Relaxed structures from a DFT study of these cases:
- an O vacancy near the interface of amorphous HfO2 on amorphous In2O3
- an O vacancy with added F near the interface of amorphous HfO2 on amorphous In2O3

They can include metastable forms and reference structures, such as a clean host or a free molecule. Learned potentials proposed many of the starting structures, and made any amorphous part.

A periodic cell (FHf40In52O158, charge -1), relaxed in r2SCAN:
251
Lattice="11 0 0 0 11 0 0 0 26.2338" pbc="T T T"
O 7.747 3.743 0.026
O 10.863 9.475 0.031
O 9.525 7.1 0.24
Hf 7.705 8.117 0.199
Hf 5.748 5.353 0.324
O 5.835 9.418 0.295
O 0.035 4.601 0.455
In 1.893 5.688 0.454
O 4.023 6.343 0.468
In 9.824 0.244 0.64
O 1.035 0.801 0.639
O 7.699 0.91 0.778
O 2.734 3.674 1.012
O 2.794 9.641 1.128
In 4.277 8.203 1.333
In 5.712 0.303 1.422
In 0.771 2.922 1.456
O 3.772 1.253 1.618
O 6.631 7.04 1.61
O 8.668 9.328 1.646
O 9.898 2.002 1.918
In 10.753 8.275 1.882
O 1.569 7.188 2.017
In 7.901 2.837 2.084
O 5.604 4.534 2.135
In 2.118 0.126 2.467
O 6.084 1.967 2.692
In 4.184 3.035 2.735
O 1.016 4.719 2.954
O 8.239 4.655 3.148
O 0.222 10.117 3.079
O 1.375 1.931 3.322
O 4.306 7.442 3.34
In 7.528 9.161 3.331
O 5.65 10.133 3.263
In 6.464 5.921 3.469
In 10.157 5.303 3.648
O 10.036 7.421 3.719
In 2.376 6.383 3.754
In 10.291 1.409 3.935
O 8.249 1.933 4.118
O 3.505 4.491 4.198
O 7.166 7.561 4.496
O 2.704 10.52 4.506
In 6.343 0.902 4.602
O 4.332 1.977 4.681
In 1.572 3.582 4.707
O 10.422 3.387 4.796
In 4.269 9.001 4.81
In 0.821 9.547 5.046
O 7.922 10.378 4.958
O 2.272 7.99 5.23
O 6.403 5 5.433
In 8.285 3.575 5.484
O 1.257 5.567 5.586
In 8.957 7.504 5.647
O 10.738 0.433 5.699
O 9.237 5.479 5.703
In 4.802 3.686 5.843
In 3.212 0.829 6.149
O 6.686 2.378 6.228
O 5.121 10.665 6.162
O 1.843 2.523 6.47
O 10.389 8.849 6.469
O 4.635 7.89 6.614
In 9.019 10.516 6.676
In 2.621 6.691 6.975
In 10.749 4.916 7.058
In 6.02 6.315 7.164
O 7.595 7.87 7.197
O 4.178 5.171 7.251
O 9.629 3.069 7.43
In 0.33 1.562 7.547
O 4.217 2.302 7.49
O 1.895 10.852 7.598
In 6.016 1.34 7.887
In 5.744 9.303 7.864
O 1.577 4.99 8.145
O 7.424 10.746 8.074
O 10.099 6.452 8.34
O 10.145 0.066 8.405
In 2.963 3.57 8.56
O 7.281 5.123 8.595
O 1.713 7.66 8.561
In 0.382 9.224 8.595
O 4.722 10.908 9.001
In 8.277 7.144 9.101
O 5.937 7.616 9.105
In 8.695 3.47 9.338
O 1.512 2.116 9.376
In 2.676 0.294 9.589
O 6.619 2.358 9.618
In 0.732 6.033 9.74
O 9.565 8.838 9.702
O 10.473 4.311 9.943
In 8.64 10.784 10.004
O 4.039 4.168 10.194
In 6.03 4.466 10.184
O 1.368 9.937 10.428
O 9.315 1.788 10.622
O 6.697 9.987 10.831
In 5.599 0.781 10.866
In 0.352 2.85 11.103
O 7.909 7.288 11.189
O 3.566 7.425 11.237
In 5.681 7.985 11.163
O 3.62 1.079 11.317
O 7.836 4.261 11.285
O 1.65 4.749 11.516
O 0.452 7.157 11.454
O 5.727 5.877 11.74
In 9.681 8.259 11.832
In 1.996 8.592 11.892
In 3.639 5.416 11.96
O 9.048 10.281 12.063
In 8.279 2.588 12.417
O 6.727 1.187 12.525
O 0.985 1.619 12.777
O 10.213 3.677 12.841
In 7.654 5.847 12.771
In 3.064 2.183 13.007
In 0.199 5.513 12.959
O 4.414 3.699 13.115
O 5.848 8.685 13.171
In 7.197 10.261 13.236
O 0.23 9.034 13.337
O 9.475 6.79 13.41
In 10.374 10.912 13.516
O 3.139 9.067 13.557
O 9.253 1.597 14.022
O 7.19 3.559 14.14
O 3.976 6.113 14.13
O 1.525 4.037 14.24
O 3.678 1.003 14.579
Hf 0.129 2.68 14.598
O 6.659 6.102 14.591
O 0.776 6.516 14.717
Hf 4.57 8.134 14.73
O 8.82 9.446 14.653
Hf 5.367 4.378 14.792
In 2.265 10.422 14.854
O 6.875 0.385 15.202
O 0.528 0.569 15.172
Hf 10.492 8.072 15.193
Hf 2.419 5.588 15.486
Hf 7.923 2.265 15.598
O 9.662 3.688 15.599
O 6.279 8.517 15.821
O 1.256 8.851 15.8
O 3.567 3.931 15.896
O 3.951 9.781 16.016
Hf 4.91 0.623 16.213
O 5.892 2.652 16.247
O 9.195 6.567 16.241
O 3.369 7.24 16.297
Hf 7.136 6.875 16.49
Hf 8.073 10.125 16.507
O 9.127 0.889 16.579
O 0.838 2.505 16.611
O 5.701 5.381 16.704
O 10.044 9.443 16.874
Hf 9.409 4.771 17.261
O 1.669 5.14 17.306
Hf 0.06 0.787 17.402
O 8.057 3.251 17.446
O 3.511 1.245 17.477
Hf 2.296 8.453 17.515
Hf 2.532 3.228 17.603
O 6.176 10.714 17.622
O 7.909 8.406 17.754
Hf 6.244 3.994 17.971
O 0.507 7.489 18.036
O 1.388 10.39 18.002
O 7.676 5.602 18.237
O 4.36 3.584 18.491
O 10.579 4.506 18.803
Hf 9.936 8.666 18.815
O 8.524 10.426 18.776
O 3.463 9.392 18.897
O 1.518 1.786 18.979
O 10.11 1.621 19.05
O 5.893 7.67 19.094
Hf 6.662 9.548 19.13
O 2.901 6.942 19.178
Hf 2.893 0.294 19.334
Hf 1.201 5.917 19.326
O 2.15 4.049 19.586
O 4.634 1.319 19.949
O 8.973 7.287 19.905
O 6.167 4.389 20.081
Hf 0.224 3.016 20.161
Hf 7.126 6.366 20.194
O 10.5 9.954 20.281
Hf 4.146 8 20.405
Hf 9.01 0.607 20.451
Hf 4.189 3.461 20.485
O 0.42 7.479 20.586
O 5.136 9.793 20.611
O 7.259 1.737 20.674
O 7.434 10.229 21.019
F 2.906 2.084 21.228
O 0.289 4.954 21.195
O 1.967 10.777 21.219
O 9.529 2.558 21.339
O 8.448 5.13 21.263
O 5.453 6.775 21.379
Hf 5.73 0.578 21.487
Hf 0.849 9.133 21.703
Hf 7.445 3.469 21.797
Hf 9.868 6.56 21.821
O 3.231 4.642 21.895
O 2.772 8.106 21.918
O 7.803 7.573 22.026
O 0.87 2.494 22.147
O 5.336 2.784 22.138
O 9.371 0.174 22.439
O 10.014 8.552 22.64
O 4.257 0.162 22.813
Hf 8.1 9.572 22.905
Hf 2.357 1.073 22.972
Hf 1.288 4.457 23.018
O 6.403 4.831 23.081
O 0.695 6.532 23.151
Hf 10.169 1.878 23.328
Hf 6.389 6.854 23.314
O 8.154 2.822 23.548
Hf 4.414 4.387 23.539
O 6.849 0.306 23.594
O 6.153 8.885 23.606
O 4.482 6.459 23.801
O 1.179 9.104 23.779
O 2.913 2.848 23.878
O 9.294 6.303 23.901
Hf 2.615 7.351 23.893
O 0.715 0.642 23.978
O 10.709 3.772 24.059
O 2.487 5.266 24.479
Hf 5.015 10.338 24.52
Hf 10.489 7.883 24.657
O 8.613 9.02 24.82
O 3.095 0.426 24.95
O 3.54 8.916 24.878
O 9.325 1.236 25.11
Hf 7.392 1.801 25.118
O 6.863 6.581 25.332
O 5.018 3.846 25.44
In 9.41 4.845 25.424
O 5.467 1.106 25.624
O 1.324 7.432 25.571
Hf 1.767 10.05 25.594
In 3.561 2.254 25.897

A periodic cell (FHf40In52O158, net moment 1 μB), relaxed in r2SCAN:
251
Lattice="11 0 0 0 11 0 0 0 26.2338" pbc="T T T"
O 7.765 3.727 0.021
O 10.873 9.475 0.031
O 9.531 7.101 0.243
Hf 7.711 8.125 0.203
Hf 5.733 5.367 0.331
O 5.848 9.427 0.282
O 0.045 4.604 0.454
In 1.895 5.696 0.472
O 4.018 6.362 0.47
In 9.837 0.245 0.645
O 1.048 0.801 0.638
O 7.71 0.91 0.78
O 2.742 3.68 1.011
O 2.811 9.641 1.131
In 5.72 0.308 1.416
In 4.306 8.215 1.354
In 0.78 2.925 1.457
O 3.78 1.256 1.611
O 6.614 7.065 1.618
O 8.674 9.326 1.651
O 9.909 2.006 1.915
In 10.752 8.28 1.89
O 1.563 7.194 2.029
In 7.91 2.836 2.084
O 5.602 4.543 2.135
In 2.128 0.127 2.469
O 6.088 1.972 2.69
In 4.186 3.036 2.734
O 1.014 4.721 2.956
O 0.22 10.128 3.075
O 8.236 4.655 3.153
O 1.383 1.934 3.323
In 7.525 9.156 3.333
O 5.645 10.126 3.251
O 4.306 7.436 3.354
In 6.456 5.925 3.474
In 10.155 5.31 3.65
O 10.037 7.43 3.733
In 2.373 6.384 3.761
In 10.299 1.411 3.932
O 8.255 1.927 4.113
O 3.505 4.487 4.201
O 7.164 7.559 4.503
O 2.698 10.516 4.509
In 6.34 0.9 4.594
O 4.331 1.968 4.679
In 1.572 3.582 4.708
O 10.423 3.389 4.804
In 4.261 8.999 4.816
In 0.808 9.54 5.038
O 7.906 10.375 4.962
O 2.263 7.992 5.237
O 6.393 4.996 5.435
In 8.277 3.575 5.468
O 1.257 5.566 5.591
O 10.737 0.433 5.699
O 9.225 5.477 5.701
In 8.949 7.503 5.661
In 4.797 3.678 5.842
In 3.205 0.826 6.146
O 6.686 2.373 6.223
O 5.114 10.657 6.166
O 1.844 2.526 6.476
O 10.378 8.856 6.474
O 4.619 7.878 6.62
In 9.012 10.527 6.668
In 10.74 4.912 7.046
In 2.611 6.693 6.98
In 6.006 6.304 7.162
O 7.571 7.862 7.203
O 4.165 5.159 7.259
O 9.63 3.065 7.44
In 0.323 1.563 7.543
O 4.213 2.292 7.492
O 1.886 10.85 7.606
In 6.01 1.327 7.875
In 5.739 9.289 7.86
O 7.418 10.737 8.079
O 1.558 4.992 8.152
O 10.081 6.463 8.317
O 10.135 0.068 8.406
In 2.955 3.572 8.544
O 7.268 5.116 8.602
O 1.707 7.672 8.573
In 0.366 9.23 8.587
O 4.716 10.893 9.003
In 8.257 7.134 9.1
O 5.916 7.607 9.118
In 8.68 3.461 9.333
O 1.507 2.119 9.379
In 2.664 0.284 9.584
O 6.622 2.339 9.613
In 0.703 6.054 9.723
O 9.547 8.834 9.699
O 10.43 4.348 9.962
In 8.63 10.782 9.992
O 4.022 4.14 10.203
In 6.01 4.45 10.176
O 1.327 9.957 10.455
O 9.323 1.781 10.632
In 5.605 0.751 10.849
O 6.704 9.961 10.847
In 0.351 2.883 11.075
O 7.892 7.276 11.197
In 5.662 7.982 11.172
O 3.624 1.027 11.319
O 7.806 4.238 11.291
O 3.543 7.441 11.308
O 1.638 4.75 11.504
O 0.424 7.158 11.452
O 5.704 5.871 11.735
In 9.651 8.267 11.813
In 1.952 8.601 11.912
In 3.622 5.408 11.953
O 9.035 10.296 12.07
In 8.26 2.563 12.414
O 6.698 1.17 12.529
O 0.999 1.631 12.75
O 10.2 3.673 12.837
In 7.634 5.819 12.755
In 0.193 5.511 12.934
In 3.111 2.138 12.985
O 4.38 3.71 13.126
O 5.765 8.716 13.184
In 7.187 10.246 13.24
In 10.52 0.021 13.303
O 0.152 9.053 13.322
O 9.454 6.776 13.406
O 3.013 9.096 13.632
O 9.259 1.567 14.004
O 7.164 3.521 14.142
O 1.469 4.082 14.247
O 3.98 6.115 14.169
O 3.717 1.006 14.595
Hf 0.098 2.698 14.596
O 6.689 6.061 14.594
O 0.788 6.594 14.657
Hf 4.493 8.134 14.72
O 8.65 9.289 14.678
Hf 5.351 4.372 14.804
In 2.247 10.496 14.933
O 0.506 0.585 15.139
Hf 10.32 7.995 15.096
O 6.875 0.375 15.219
Hf 2.374 5.586 15.478
Hf 7.915 2.257 15.591
O 9.637 3.677 15.601
O 1.099 8.862 15.844
O 3.545 3.94 15.897
O 6.111 8.449 15.881
O 3.849 9.795 16.109
O 9.188 6.53 16.22
Hf 4.91 0.622 16.256
O 5.881 2.641 16.261
O 3.225 7.298 16.259
Hf 7.098 6.868 16.477
Hf 8.086 10.143 16.492
O 9.153 0.878 16.568
O 0.842 2.527 16.599
O 5.671 5.378 16.709
O 10.1 9.361 16.797
Hf 9.393 4.761 17.275
O 1.653 5.151 17.305
Hf 0.07 0.847 17.419
O 8.048 3.233 17.448
O 3.51 1.272 17.492
Hf 2.536 3.251 17.611
Hf 2.329 8.483 17.597
O 6.202 10.697 17.629
O 7.937 8.409 17.689
O 1.399 10.415 17.941
Hf 6.242 3.992 17.976
O 0.547 7.512 18.079
O 7.672 5.599 18.224
O 4.362 3.586 18.503
O 8.59 10.404 18.743
O 10.578 4.534 18.813
Hf 9.968 8.654 18.825
O 10.095 1.658 19.044
O 1.494 1.801 18.97
O 3.44 9.433 18.986
O 5.92 7.663 19.082
Hf 6.714 9.523 19.13
O 2.921 6.974 19.165
Hf 1.214 5.926 19.34
Hf 2.891 0.344 19.374
O 2.157 4.062 19.585
O 4.655 1.29 19.948
O 8.961 7.315 19.89
O 6.179 4.384 20.08
Hf 0.221 3.039 20.177
Hf 7.133 6.359 20.204
O 10.539 9.958 20.269
Hf 4.172 8.006 20.436
Hf 9.035 0.607 20.451
Hf 4.208 3.463 20.5
O 0.416 7.477 20.6
O 5.208 9.759 20.623
O 7.279 1.73 20.672
O 7.49 10.222 20.997
F 2.901 2.067 21.18
O 0.303 4.96 21.202
O 1.965 10.787 21.235
O 9.543 2.558 21.346
O 8.468 5.126 21.251
O 5.47 6.768 21.381
Hf 5.763 0.561 21.493
Hf 0.862 9.133 21.718
Hf 7.462 3.464 21.798
Hf 9.875 6.561 21.839
O 3.249 4.641 21.891
O 2.782 8.104 21.923
O 7.817 7.564 22.025
O 0.887 2.503 22.148
O 5.348 2.777 22.133
O 9.398 0.172 22.433
O 10.024 8.555 22.643
O 4.266 0.158 22.798
Hf 8.116 9.573 22.907
Hf 2.372 1.08 22.974
Hf 1.299 4.459 23.032
O 6.417 4.829 23.073
O 0.699 6.532 23.162
Hf 10.184 1.877 23.337
Hf 6.415 6.85 23.331
O 8.168 2.819 23.546
Hf 4.428 4.393 23.544
O 6.859 0.305 23.565
O 6.167 8.882 23.597
O 4.503 6.462 23.804
O 1.188 9.104 23.787
O 2.927 2.856 23.871
O 9.295 6.304 23.902
Hf 2.629 7.353 23.909
O 0.733 0.647 23.98
O 10.718 3.775 24.063
O 2.506 5.27 24.48
Hf 5.028 10.339 24.514
Hf 10.5 7.887 24.668
O 8.62 9.02 24.82
O 3.111 0.43 24.944
O 3.553 8.922 24.873
O 9.335 1.224 25.107
Hf 7.408 1.81 25.126
O 6.876 6.575 25.344
O 5.027 3.854 25.442
In 9.417 4.849 25.431
O 5.484 1.11 25.611
O 1.335 7.432 25.577
Hf 1.782 10.056 25.603
In 3.573 2.258 25.897

A periodic cell (FHf40In52O158, charge +1), relaxed in r2SCAN:
251
Lattice="11 0 0 0 11 0 0 0 26.2338" pbc="T T T"
O 10.899 9.505 0.018
Hf 7.74 8.165 0.204
Hf 5.617 5.474 0.336
O 9.549 7.174 0.279
O 5.872 9.484 0.268
O 0.007 4.584 0.414
In 1.855 5.679 0.499
In 9.855 0.256 0.589
O 1.097 0.82 0.58
O 3.927 6.448 0.564
O 7.76 0.892 0.741
O 2.736 3.674 1.013
O 2.787 9.608 1.174
In 5.764 0.349 1.392
In 0.78 2.9 1.392
In 4.398 8.295 1.417
O 3.8 1.256 1.606
O 6.535 7.219 1.678
O 8.682 9.364 1.67
O 9.931 1.99 1.882
In 10.708 8.34 1.894
In 7.948 2.86 2.037
O 5.596 4.606 2.123
O 1.452 7.152 2.086
In 2.147 0.143 2.462
O 6.12 2.014 2.653
In 4.204 3.062 2.699
O 1.004 4.768 2.92
O 8.235 4.681 3.139
O 0.228 10.172 3.088
O 5.635 10.145 3.219
O 1.391 1.961 3.287
In 7.498 9.147 3.321
O 4.279 7.474 3.4
In 6.463 5.952 3.471
In 10.145 5.357 3.624
O 9.991 7.465 3.729
In 2.402 6.424 3.794
In 10.312 1.397 3.896
O 8.279 1.951 4.079
O 3.5 4.504 4.179
O 7.132 7.579 4.535
O 2.703 10.541 4.504
In 6.358 0.922 4.557
O 4.35 1.992 4.644
O 10.441 3.414 4.74
In 1.582 3.593 4.673
In 4.263 9.033 4.845
O 7.909 10.391 4.941
In 0.818 9.579 5.06
O 2.256 8.024 5.275
In 8.288 3.6 5.431
O 6.406 5.009 5.425
O 1.282 5.573 5.574
In 8.94 7.525 5.648
O 10.73 0.455 5.69
O 9.25 5.497 5.696
In 4.805 3.697 5.818
In 3.219 0.855 6.123
O 5.133 10.679 6.146
O 6.706 2.387 6.184
O 1.846 2.545 6.446
O 10.377 8.863 6.483
O 4.626 7.896 6.638
In 9.009 10.541 6.657
In 10.772 4.918 7.024
In 2.637 6.703 6.987
In 6.023 6.316 7.15
O 7.592 7.87 7.213
O 4.181 5.171 7.25
O 9.656 3.087 7.412
In 0.335 1.571 7.528
O 4.227 2.312 7.46
O 1.891 10.859 7.567
In 6.027 1.334 7.822
In 5.756 9.299 7.864
O 1.575 4.992 8.144
O 7.429 10.745 8.083
O 10.142 0.079 8.395
O 10.088 6.394 8.382
In 2.973 3.572 8.539
O 7.284 5.132 8.593
O 1.675 7.652 8.561
In 0.365 9.242 8.575
O 4.725 10.912 8.952
In 8.253 7.142 9.114
O 5.929 7.608 9.114
In 8.687 3.466 9.308
O 1.515 2.121 9.358
In 2.674 0.285 9.548
O 6.634 2.366 9.553
O 9.552 8.832 9.691
In 0.76 6.022 9.758
O 10.453 4.327 9.964
In 8.654 10.791 9.995
O 4.032 4.124 10.207
In 6.017 4.46 10.159
O 1.363 9.934 10.396
O 9.324 1.799 10.605
In 5.611 0.787 10.775
O 6.661 9.961 10.844
In 0.36 2.835 11.091
O 7.897 7.284 11.206
In 5.644 7.971 11.161
O 3.639 1.01 11.279
O 7.815 4.248 11.272
O 3.524 7.411 11.251
O 1.652 4.749 11.501
O 0.429 7.144 11.458
O 5.707 5.871 11.727
In 9.662 8.266 11.813
In 1.948 8.603 11.877
In 3.636 5.395 11.974
O 8.997 10.289 12.061
In 8.271 2.572 12.398
O 6.685 1.211 12.459
In 7.648 5.818 12.743
O 1.073 1.706 12.772
O 10.205 3.684 12.828
In 3.135 2.136 12.937
In 0.227 5.507 12.961
O 4.408 3.698 13.127
O 5.763 8.66 13.182
In 7.093 10.26 13.153
O 0.165 9.014 13.301
O 9.474 6.76 13.418
O 3.057 9.048 13.578
In 10.194 10.802 13.676
O 9.255 1.609 14.002
O 7.184 3.486 14.149
O 3.977 6.096 14.188
O 1.482 4.112 14.267
Hf 0.146 2.67 14.549
O 3.679 0.988 14.569
O 6.706 6.005 14.585
O 8.728 9.363 14.607
O 0.808 6.533 14.738
Hf 4.486 8.107 14.738
Hf 5.369 4.316 14.817
In 2.22 10.465 14.811
O 6.876 0.353 15.112
O 0.494 0.574 15.147
Hf 10.386 7.939 15.113
Hf 2.419 5.527 15.55
Hf 7.929 2.223 15.603
O 9.674 3.609 15.652
O 6.189 8.43 15.814
O 1.1 8.897 15.755
O 3.567 3.868 15.921
O 3.824 9.775 16.087
Hf 4.911 0.648 16.196
O 5.88 2.616 16.239
O 9.198 6.481 16.249
O 3.292 7.247 16.335
Hf 7.131 6.808 16.45
O 9.145 0.783 16.53
Hf 8.027 10.077 16.466
O 0.929 2.504 16.556
O 5.67 5.361 16.719
O 9.955 9.186 16.82
Hf 9.393 4.702 17.309
Hf 0.093 0.894 17.422
O 1.755 5.094 17.399
Hf 2.255 8.575 17.423
O 8.013 3.219 17.464
O 6.252 10.739 17.464
O 3.638 1.192 17.609
Hf 2.563 3.162 17.677
O 7.798 8.371 17.747
O 1.431 10.44 17.91
Hf 6.232 3.993 18.022
O 7.646 5.613 18.242
O 0.674 7.51 18.168
O 4.394 3.455 18.573
O 10.623 4.474 18.802
Hf 9.918 8.588 18.809
O 8.518 10.379 18.796
O 1.487 1.718 18.932
O 9.994 1.7 18.936
Hf 6.581 9.714 19.141
O 3.201 9.067 19.175
Hf 2.924 0.181 19.389
Hf 1.207 5.835 19.41
O 5.855 7.875 19.384
O 3.165 6.28 19.597
O 2.126 3.917 19.673
O 9.094 7.161 19.883
O 4.971 10.771 19.883
O 6.138 4.492 20.083
Hf 0.235 2.927 20.213
Hf 7.156 6.412 20.215
O 10.466 9.789 20.268
Hf 9.023 0.625 20.409
Hf 4.04 7.691 20.518
O 7.231 1.794 20.578
Hf 4.085 3.705 20.55
O 0.556 7.413 20.708
O 3.66 1.729 20.783
F 0.015 0.96 21.071
O 7.172 10.243 21.054
O 0.279 4.947 21.218
O 2.087 10.667 21.221
O 8.406 5.197 21.325
O 9.474 2.696 21.359
Hf 5.642 0.807 21.518
O 5.503 6.678 21.516
Hf 0.877 9.116 21.748
Hf 7.496 3.495 21.817
Hf 9.905 6.561 21.86
O 3.225 4.764 22.03
O 7.822 7.626 21.979
O 1.222 2.65 22.066
O 5.387 2.869 22.135
O 2.822 8.05 22.069
O 9.174 0.189 22.424
O 10.032 8.559 22.668
O 4.294 10.961 22.742
Hf 2.498 1.095 22.82
Hf 8.037 9.581 22.889
Hf 1.33 4.49 23.058
Hf 10.249 1.796 23.21
O 6.481 4.791 23.221
O 0.647 6.497 23.273
Hf 6.537 6.802 23.385
O 8.206 2.823 23.548
O 6.78 0.33 23.553
Hf 4.487 4.395 23.633
O 0.82 0.609 23.746
O 6.175 8.832 23.659
O 1.201 9.049 23.836
O 3.082 2.808 23.866
O 9.198 6.302 23.906
O 10.765 3.662 24.021
O 4.604 6.438 23.992
Hf 2.682 7.328 24.02
Hf 5.054 10.328 24.53
O 2.52 5.247 24.562
Hf 10.498 7.889 24.692
O 8.608 9.038 24.813
O 3.14 0.407 24.88
O 9.403 1.166 25.003
O 3.575 8.902 24.953
Hf 7.462 1.77 25.087
In 9.406 4.726 25.306
O 6.917 6.572 25.441
O 5.01 3.888 25.54
O 5.501 1.137 25.606
O 1.328 7.423 25.639
Hf 1.831 10.044 25.594
In 3.576 2.228 25.889
O 7.84 3.626 26.22

A periodic cell (FHf40In52O158, charge +1), relaxed in r2SCAN:
251
Lattice="11 0 0 0 11 0 0 0 26.2338" pbc="T T T"
O 7.753 3.825 0.05
O 10.877 9.512 0.048
O 9.532 7.132 0.247
Hf 7.708 8.157 0.226
Hf 5.808 5.393 0.332
O 5.85 9.452 0.311
O 4.059 6.372 0.424
O 0.05 4.625 0.462
In 1.914 5.7 0.48
In 9.817 0.278 0.665
O 1.041 0.834 0.654
O 7.702 0.963 0.788
O 2.746 3.712 1.016
O 2.804 9.689 1.159
In 4.256 8.223 1.317
In 5.716 0.338 1.445
In 0.778 2.945 1.461
O 3.776 1.294 1.629
O 6.671 7.033 1.594
O 8.678 9.375 1.653
O 9.906 2.035 1.94
In 10.782 8.308 1.899
O 1.614 7.223 2.013
In 7.909 2.869 2.103
O 5.6 4.566 2.131
In 2.133 0.167 2.503
O 6.093 2.001 2.711
In 4.199 3.067 2.748
O 1.015 4.742 2.952
O 0.239 10.139 3.077
O 8.222 4.676 3.175
O 1.372 1.964 3.333
O 4.341 7.449 3.325
In 7.539 9.211 3.339
O 5.651 10.165 3.275
In 6.421 5.965 3.477
In 10.15 5.329 3.63
O 10.056 7.446 3.716
In 2.389 6.403 3.753
In 10.296 1.457 3.963
O 8.257 1.964 4.131
O 3.516 4.52 4.2
O 7.168 7.598 4.477
O 2.712 10.539 4.517
In 6.339 0.932 4.614
O 4.324 1.996 4.686
In 1.595 3.602 4.704
In 4.276 9.019 4.797
O 10.438 3.432 4.851
In 0.821 9.557 5.04
O 7.913 10.415 4.971
O 2.28 8.012 5.211
O 6.374 5.03 5.431
In 8.238 3.629 5.451
O 1.28 5.592 5.569
In 8.947 7.528 5.635
O 10.738 0.44 5.699
O 9.209 5.508 5.67
In 4.79 3.697 5.859
In 3.21 0.839 6.157
O 6.679 2.409 6.233
O 5.127 10.688 6.176
O 1.845 2.53 6.468
O 10.385 8.859 6.465
O 4.619 7.901 6.596
In 9.014 10.529 6.677
In 10.745 4.888 6.956
In 2.619 6.7 6.956
In 5.993 6.327 7.161
O 7.572 7.882 7.177
O 4.156 5.179 7.265
In 0.319 1.57 7.535
O 4.213 2.304 7.496
O 9.652 3.078 7.476
O 1.883 10.846 7.599
In 6.013 1.338 7.875
In 5.725 9.31 7.85
O 1.526 4.944 8.12
O 7.415 10.739 8.092
O 10.043 6.364 8.297
O 10.136 0.073 8.401
In 2.932 3.556 8.549
O 1.677 7.64 8.533
In 0.39 9.245 8.549
O 7.271 5.113 8.589
O 4.701 10.912 9.005
In 8.254 7.133 9.054
O 5.907 7.616 9.081
O 1.48 2.1 9.374
In 8.725 3.505 9.352
In 2.656 0.286 9.593
O 6.619 2.328 9.616
O 9.559 8.82 9.642
In 0.674 6.017 9.658
In 8.627 10.782 9.975
In 6.011 4.41 10.133
O 4.027 4.104 10.181
O 10.425 4.365 10.154
O 1.346 9.911 10.41
O 9.315 1.776 10.621
In 5.549 0.798 10.85
O 6.628 9.961 10.863
In 0.331 2.755 11.101
O 7.892 7.296 11.143
In 5.628 7.958 11.133
O 3.54 7.373 11.248
O 3.569 1.053 11.349
O 7.793 4.196 11.299
O 0.459 7.079 11.405
O 1.695 4.601 11.546
O 5.708 5.849 11.673
In 9.697 8.235 11.726
In 1.969 8.547 11.842
In 3.643 5.352 11.933
O 9.02 10.243 12.021
In 8.27 2.525 12.428
O 6.695 1.161 12.503
In 7.638 5.827 12.648
O 0.921 1.497 12.788
In 0.191 5.402 12.822
O 10.191 3.588 12.91
In 2.987 2.18 13.024
O 4.426 3.629 13.099
In 7.128 10.197 13.099
O 5.782 8.609 13.188
O 9.476 6.734 13.314
O 0.186 8.957 13.256
In 10.324 10.827 13.519
O 3.054 8.998 13.571
O 9.202 1.496 14.049
O 7.175 3.417 14.196
O 1.579 3.87 14.22
O 3.983 6.04 14.157
O 6.678 5.962 14.481
O 3.591 0.954 14.606
Hf 0.12 2.584 14.593
O 0.785 6.375 14.602
O 8.775 9.353 14.614
Hf 4.474 8.063 14.719
Hf 5.357 4.246 14.772
In 2.149 10.353 14.813
Hf 10.39 7.805 15.006
O 6.786 0.301 15.143
O 0.457 0.505 15.213
Hf 2.405 5.461 15.456
Hf 7.909 2.183 15.624
O 9.66 3.495 15.686
O 0.968 8.813 15.788
O 3.577 3.826 15.895
O 6.187 8.374 15.852
O 9.185 6.298 16.048
O 3.784 9.721 16.074
Hf 4.827 0.586 16.192
O 5.87 2.544 16.289
Hf 7.142 6.701 16.29
O 3.209 7.202 16.251
Hf 7.918 10.077 16.36
O 9.101 0.686 16.612
O 0.906 2.464 16.618
O 5.706 5.299 16.646
O 9.55 8.715 16.986
Hf 9.408 4.674 17.289
O 1.718 5.067 17.313
O 8.196 8.272 17.397
Hf 2.176 8.457 17.427
Hf 0.011 0.861 17.483
O 8.038 3.166 17.494
O 3.517 1.141 17.576
Hf 2.558 3.166 17.622
O 6.196 10.657 17.566
Hf 6.256 3.972 17.991
O 0.688 10.092 18.02
O 0.565 7.374 18.062
O 7.688 5.603 18.18
O 4.368 3.622 18.489
O 10.621 4.482 18.809
O 8.607 10.259 18.874
O 1.53 1.642 19.034
O 6.103 7.844 19.01
O 3.11 9.442 18.953
O 10.06 1.685 19.078
Hf 10.257 8.764 19.059
O 3.006 6.868 19.228
Hf 6.662 9.694 19.222
Hf 1.271 5.885 19.327
Hf 3.105 0.376 19.55
O 2.166 3.975 19.593
O 9.029 7.385 19.888
O 4.773 1.488 19.968
O 6.191 4.462 20.074
Hf 0.261 3.019 20.192
Hf 7.2 6.447 20.159
Hf 4.094 8.073 20.394
O 4.999 10.034 20.427
Hf 9.025 0.645 20.526
Hf 4.238 3.548 20.493
O 10.555 10.117 20.531
O 0.462 7.643 20.557
O 7.313 1.824 20.703
O 7.367 10.326 21.105
F 2.979 2.089 21.222
O 0.344 5.029 21.166
O 8.505 5.209 21.235
O 5.502 6.936 21.284
O 2.048 10.833 21.334
O 9.584 2.604 21.383
Hf 5.789 0.718 21.599
Hf 7.502 3.56 21.815
Hf 9.907 6.648 21.841
Hf 0.926 9.216 21.825
O 3.261 4.693 21.887
O 2.84 8.183 21.941
O 7.854 7.641 22.035
O 0.93 2.561 22.165
O 5.385 2.844 22.171
O 9.315 0.277 22.52
O 10.05 8.625 22.701
O 4.287 0.213 22.839
Hf 2.386 1.147 23.023
Hf 1.327 4.532 23.012
O 6.418 4.937 23.012
Hf 8.127 9.639 22.971
O 0.765 6.626 23.095
Hf 6.399 6.944 23.297
Hf 10.2 1.959 23.378
Hf 4.444 4.457 23.547
O 6.853 0.401 23.628
O 8.174 2.924 23.576
O 6.163 8.973 23.588
O 4.498 6.532 23.737
O 2.962 2.919 23.89
O 9.362 6.353 23.898
O 1.229 9.154 23.857
O 0.725 0.693 23.988
Hf 2.643 7.402 23.951
O 10.747 3.858 24.054
O 2.529 5.321 24.474
Hf 5.029 10.392 24.565
Hf 10.509 7.939 24.702
O 3.567 8.965 24.937
O 8.621 9.085 24.858
O 3.114 0.49 24.972
O 9.347 1.343 25.155
Hf 7.402 1.891 25.152
O 6.876 6.649 25.296
O 5.085 3.892 25.414
In 9.434 4.907 25.443
O 1.32 7.415 25.587
O 5.482 1.16 25.656
Hf 1.784 10.136 25.654
In 3.61 2.322 25.914
